Relaxed surfaces of LiFeIr2 (Fm-3m)

Miller indices refer to the conventional cell with roughly a = 5.9 Å. A slab's termination, or an adsorbate's site, needn't be the most stable one. Unless it was free, the lattice is the bulk crystal's, which may come from another functional.

A (110) slab (10 Fe, 20 Ir and 10 Li atoms), relaxed in r2SCAN:
40
Lattice="7.1732 0 0 2.3911 6.7805 0 0 0 22.6028" pbc="T T F"
Li 0 0 6.469
Li 4.782 3.39 6.469
Fe 2.391 1.695 7.179
Fe 7.173 5.085 7.179
Ir 4.755 0.829 7.297
Ir 7.2 2.561 7.297
Ir 2.364 4.219 7.297
Ir 4.809 5.952 7.297
Ir 1.178 0.844 9.209
Fe 5.978 1.695 9.244
Ir 3.604 2.546 9.209
Ir 5.96 4.234 9.209
Fe 3.587 5.085 9.244
Ir 8.386 5.937 9.209
Li 3.587 0 9.287
Li 1.196 3.39 9.287
Li 0 0 11.301
Ir 4.785 0.833 11.301
Fe 2.391 1.695 11.301
Ir 7.17 2.557 11.301
Li 4.782 3.39 11.301
Ir 2.394 4.224 11.301
Fe 7.173 5.085 11.301
Ir 4.779 5.947 11.301
Li 3.587 0 13.316
Li 1.196 3.39 13.316
Ir 1.178 0.844 13.393
Fe 5.978 1.695 13.359
Ir 3.604 2.546 13.393
Ir 5.96 4.234 13.393
Fe 3.587 5.085 13.359
Ir 8.386 5.937 13.393
Ir 4.755 0.829 15.305
Ir 7.2 2.561 15.305
Ir 2.364 4.219 15.305
Ir 4.809 5.952 15.305
Fe 2.391 1.695 15.424
Fe 7.173 5.085 15.424
Li 0 0 16.134
Li 4.782 3.39 16.134

A (111) slab (8 Fe, 16 Ir and 8 Li atoms), relaxed in r2SCAN:
32
Lattice="4.1414 0 0 0 7.1732 0 0 0 27.881" pbc="T T F"
Li 2.071 1.229 6.898
Ir 0 2.401 8.19
Ir 2.071 5.963 8.153
Fe 0 0.004 8.846
Fe 2.071 3.583 8.872
Ir 2.071 1.185 9.69
Ir 0 4.791 9.678
Li 0 2.39 10.597
Li 2.071 5.977 10.581
Ir 0 0 11.413
Ir 2.071 3.586 11.412
Fe 2.071 1.193 12.237
Fe 0 4.784 12.23
Ir 0 2.393 13.101
Ir 2.071 5.976 13.099
Li 0 0 13.939
Li 2.071 3.586 13.942
Ir 2.071 1.193 14.78
Ir 0 4.783 14.782
Fe 0 2.394 15.644
Fe 2.071 5.975 15.651
Ir 0 0 16.469
Ir 2.071 3.586 16.468
Li 2.071 1.196 17.284
Li 0 4.782 17.301
Ir 0 2.401 18.191
Ir 2.071 5.969 18.203
Fe 0 0.003 19.009
Fe 2.071 3.582 19.035
Ir 2.071 1.185 19.691
Ir 0 4.796 19.729
Li 0 2.357 20.983

A (100) slab (8 Fe, 16 Ir and 8 Li atoms), relaxed in r2SCAN with the first 16 atoms held:
32
Lattice="4.1414 0 0 0 8.2972 0 0 0 24.5806" pbc="T T F"
Ir 2.071 0 10.096
Ir 0 2.081 10.091
Ir 2.071 4.149 10.096
Ir 0 6.23 10.091
Li 0 0 11.559
Fe 2.071 2.074 11.559
Li 0 4.149 11.559
Fe 2.071 6.223 11.559
Ir 2.071 0 13.022
Ir 0 2.067 13.026
Ir 2.071 4.148 13.022
Ir 0 6.216 13.026
Li 2.071 2.067 14.49
Fe 0 4.141 14.49
Li 2.071 6.216 14.49
Fe 0 8.29 14.49
Ir 2.071 0.018 7.291
Ir 0 2.078 7.323
Ir 2.071 4.166 7.291
Ir 0 6.227 7.323
Fe 0 0.005 8.616
Li 2.071 2.085 8.633
Fe 0 4.153 8.616
Li 2.071 6.233 8.633
Ir 0 2.07 15.994
Ir 2.071 4.146 15.999
Ir 0 6.218 15.994
Ir 2.071 8.295 15.999
Fe 2.071 2.064 17.294
Fe 2.071 6.213 17.294
Li 0 4.143 17.682
Li 0 8.291 17.682

A (331) slab (16 Fe, 32 Ir and 16 Li atoms), relaxed in r2SCAN:
64
Lattice="8.2828 0 0 2.0707 9.0392 0 0 0 25.0815" pbc="T T F"
Li 8.283 0.064 6.96
Li 2.089 3.062 7.574
Li 6.192 3.08 7.615
Ir 4.149 7.434 7.742
Ir 8.272 7.436 7.736
Fe 2.065 6.088 7.893
Fe 6.213 6.051 7.92
Ir 8.298 4.637 8.321
Ir 4.122 4.653 8.324
Ir 4.137 1.994 8.942
Ir 8.285 2.024 8.893
Fe 2.051 0.528 9.087
Fe 6.23 0.526 9.083
Ir 6.211 8.163 9.406
Ir 2.07 8.11 9.468
Li 8.269 6.645 9.924
Li 4.155 6.65 9.928
Ir 2.072 5.222 10.23
Ir 6.211 5.198 10.239
Fe 4.132 3.788 10.607
Fe 8.292 3.803 10.617
Ir 6.211 2.379 10.844
Ir 2.07 2.368 10.867
Li 4.145 0.945 11.213
Li 8.279 0.95 11.189
Ir 4.135 8.613 11.509
Ir 8.288 8.607 11.505
Fe 6.21 7.186 11.816
Fe 2.072 7.168 11.859
Ir 4.148 5.758 12.178
Ir 8.276 5.768 12.188
Li 2.07 4.305 12.535
Li 6.213 4.287 12.548
Ir 4.135 2.834 12.905
Ir 8.29 2.824 12.894
Fe 6.211 1.425 13.223
Fe 2.073 1.406 13.266
Ir 6.219 9.019 13.574
Ir 10.348 9.025 13.577
Li 4.138 7.647 13.869
Li 8.287 7.642 13.893
Ir 2.072 6.214 14.239
Ir 6.212 6.225 14.215
Fe 4.15 4.804 14.475
Fe 8.274 4.79 14.465
Ir 2.072 3.394 14.843
Ir 6.211 3.37 14.852
Li 4.128 1.942 15.155
Li 8.297 1.948 15.158
Ir 6.213 0.483 15.614
Ir 2.072 0.429 15.676
Fe 2.053 8.066 16
Fe 6.232 8.065 15.995
Ir 4.145 6.599 16.141
Ir 8.28 6.569 16.19
Ir 4.161 3.94 16.758
Ir 8.267 3.956 16.761
Fe 2.069 2.542 17.163
Fe 6.218 2.505 17.19
Ir 4.134 1.159 17.341
Ir 8.294 1.157 17.346
Li 2.091 5.513 17.468
Li 6.193 5.531 17.509
Li 8.282 8.528 18.122

A (311) slab (12 Fe, 24 Ir and 12 Li atoms, net moment 0.5 μB), relaxed in r2SCAN:
48
Lattice="7.1897 0 0 -2.3855 7.9319 0 0 0 24.9163" pbc="T T F"
Fe 2.34 7.198 7.383
Li 4.802 5.683 7.644
Li 6.159 1.877 7.661
Ir 0.118 6.497 7.847
Ir 1.638 2.672 7.915
Ir 3.582 1.166 8.501
Ir 2.36 4.982 8.546
Fe 1.192 0.36 8.907
Fe -0.123 4.282 8.918
Ir 4.705 3.571 9.299
Ir 3.645 7.577 9.359
Li 1.247 6.889 9.883
Li 2.41 2.881 10.056
Ir -0.013 2.14 10.203
Ir -1.23 6.132 10.21
Fe 4.788 1.446 10.655
Fe 3.598 5.392 10.681
Ir 2.399 0.703 11.191
Ir 1.169 4.701 11.156
Li 5.961 3.961 11.493
Li -2.376 7.929 11.583
Ir 2.411 7.22 12.038
Ir 3.612 3.238 12.094
Fe 1.201 2.524 12.458
Fe 0.008 6.489 12.458
Ir 5.98 1.809 12.822
Ir 4.795 5.759 12.878
Li 2.392 5.05 13.333
Li 3.631 1.086 13.423
Ir 0.003 4.344 13.726
Ir 1.233 0.346 13.76
Fe 3.608 7.587 14.235
Fe 4.804 3.601 14.262
Ir 2.415 2.907 14.713
Ir 1.247 6.847 14.706
Li -0.008 2.166 14.861
Li -1.231 6.09 15.033
Ir 4.887 1.477 15.617
Ir 3.561 5.402 15.558
Fe 2.525 0.765 15.998
Fe 1.21 4.687 16.01
Ir 0.042 0.065 16.371
Ir 6.01 3.881 16.415
Ir 0.764 2.376 17.001
Ir -0.101 6.482 17.069
Li 3.433 3.17 17.255
Li 2.404 7.296 17.273
Fe 4.866 5.781 17.533

A (210) slab (16 Fe, 32 Ir and 16 Li atoms), relaxed in r2SCAN with the first 24 atoms held:
64
Lattice="7.1897 0 0 2.3855 10.6943 0 0 0 24.145" pbc="T T F"
Fe 1.201 0.534 10.436
Li 7.19 3.208 10.436
Fe 5.989 5.881 10.436
Li 4.788 8.555 10.436
Ir 5.997 1.068 11.09
Ir 4.788 3.743 11.092
Ir 3.594 6.415 11.09
Ir 2.386 9.09 11.092
Li 3.595 1.604 11.746
Fe 2.394 4.277 11.746
Li 8.382 6.951 11.746
Fe 7.181 9.625 11.746
Ir 1.193 2.14 12.401
Ir 7.189 4.811 12.399
Ir 5.981 7.487 12.401
Ir 4.787 10.159 12.399
Li 0 0 13.055
Fe 5.989 2.674 13.055
Li 4.788 5.347 13.055
Fe 3.587 8.021 13.055
Ir 4.788 0.536 13.711
Ir 3.594 3.208 13.709
Ir 2.386 5.883 13.711
Ir 8.382 8.555 13.709
Li 2.339 1.033 7.247
Li 7.127 6.38 7.247
Ir 4.984 0.441 7.409
Ir 3.58 3.371 7.44
Ir 2.581 5.788 7.409
Ir 8.367 8.719 7.44
Fe 1.086 3.705 7.848
Fe 5.873 9.052 7.848
Ir 7.154 1.535 8.474
Ir 5.92 4.304 8.481
Ir 4.752 6.882 8.474
Ir 3.518 9.651 8.481
Fe 4.813 2.152 9.143
Fe 2.411 7.499 9.143
Li 3.565 4.801 9.315
Li 8.353 10.148 9.315
Ir 3.554 0.017 9.718
Ir 2.37 2.629 9.718
Ir 8.342 5.364 9.718
Ir 7.158 7.976 9.718
Fe 2.328 1.048 14.275
Li 1.161 3.722 14.346
Fe 7.116 6.396 14.275
Li 5.949 9.07 14.346
Ir 7.129 1.545 15.075
Ir 5.908 4.278 15.075
Ir 4.727 6.893 15.075
Ir 3.506 9.625 15.075
Fe 3.484 4.767 15.697
Fe 8.271 10.114 15.697
Ir 3.505 0.101 16.177
Ir 2.404 2.543 16.199
Ir 8.292 5.448 16.177
Ir 7.192 7.89 16.199
Li 4.953 2.216 16.299
Li 2.551 7.563 16.299
Fe 7.398 3.301 16.803
Fe 4.996 8.649 16.803
Li 1.006 0.448 17.285
Li 5.793 5.795 17.285

A (100) slab (16 Fe, 32 Ir and 16 Li atoms), relaxed in r2SCAN:
64
Lattice="8.2828 0 0 4.1414 8.2972 0 0 0 26.0438" pbc="T T F"
Li 8.285 0.046 6.958
Li 4.172 4.167 7.004
Fe 10.308 6.379 7.538
Fe 2.097 1.982 7.553
Ir 6.187 0.253 8.629
Ir 10.301 4.181 8.627
Ir 4.244 6.256 8.628
Ir 6.233 8.072 8.639
Ir 4.302 2.046 8.656
Ir 8.155 2.156 8.662
Ir 6.292 4.145 8.728
Ir 8.12 6.204 8.701
Fe 8.273 0.027 10.044
Fe 4.159 4.147 10.013
Li 2.077 2.021 10.056
Li 10.344 6.313 10.058
Fe 8.283 8.286 10.108
Li 6.227 2.144 10.237
Fe 8.301 4.168 10.156
Li 6.186 6.171 10.23
Ir 2.055 0.021 11.579
Ir 6.22 0.015 11.584
Ir 4.128 2.098 11.566
Ir 8.307 2.069 11.589
Ir 2.113 4.171 11.552
Ir 6.2 4.166 11.62
Ir 4.115 6.23 11.558
Ir 8.293 6.246 11.603
Li 4.138 0.038 13.024
Fe 2.082 2.106 13.018
Fe 6.207 2.073 13.022
Li 4.137 4.174 13.024
Li 8.317 4.152 13.02
Fe 10.368 6.223 13.025
Fe 6.186 6.25 13.022
Li 12.419 8.287 13.019
Ir 6.202 4.158 14.425
Ir 8.298 6.243 14.442
Ir 2.05 0.014 14.457
Ir 6.222 0.007 14.468
Ir 4.125 2.105 14.47
Ir 8.301 2.072 14.456
Ir 2.112 4.157 14.49
Ir 4.118 6.24 14.49
Li 6.212 2.155 15.819
Li 6.196 6.184 15.802
Fe 4.125 0.002 15.925
Fe 8.306 4.172 15.891
Fe 8.284 0.048 16.011
Li 2.067 2.012 15.983
Fe 4.164 4.161 16.026
Li 10.35 6.301 15.988
Ir 6.297 4.189 17.318
Ir 8.121 6.209 17.343
Ir 6.168 0.239 17.396
Ir 4.267 2.035 17.383
Ir 8.144 2.155 17.383
Ir 10.312 4.144 17.414
Ir 4.267 6.245 17.417
Ir 6.232 8.07 17.418
Fe 2.076 1.951 18.501
Fe 10.32 6.336 18.501
Li 4.179 4.151 19.04
Li 8.242 0.038 19.08
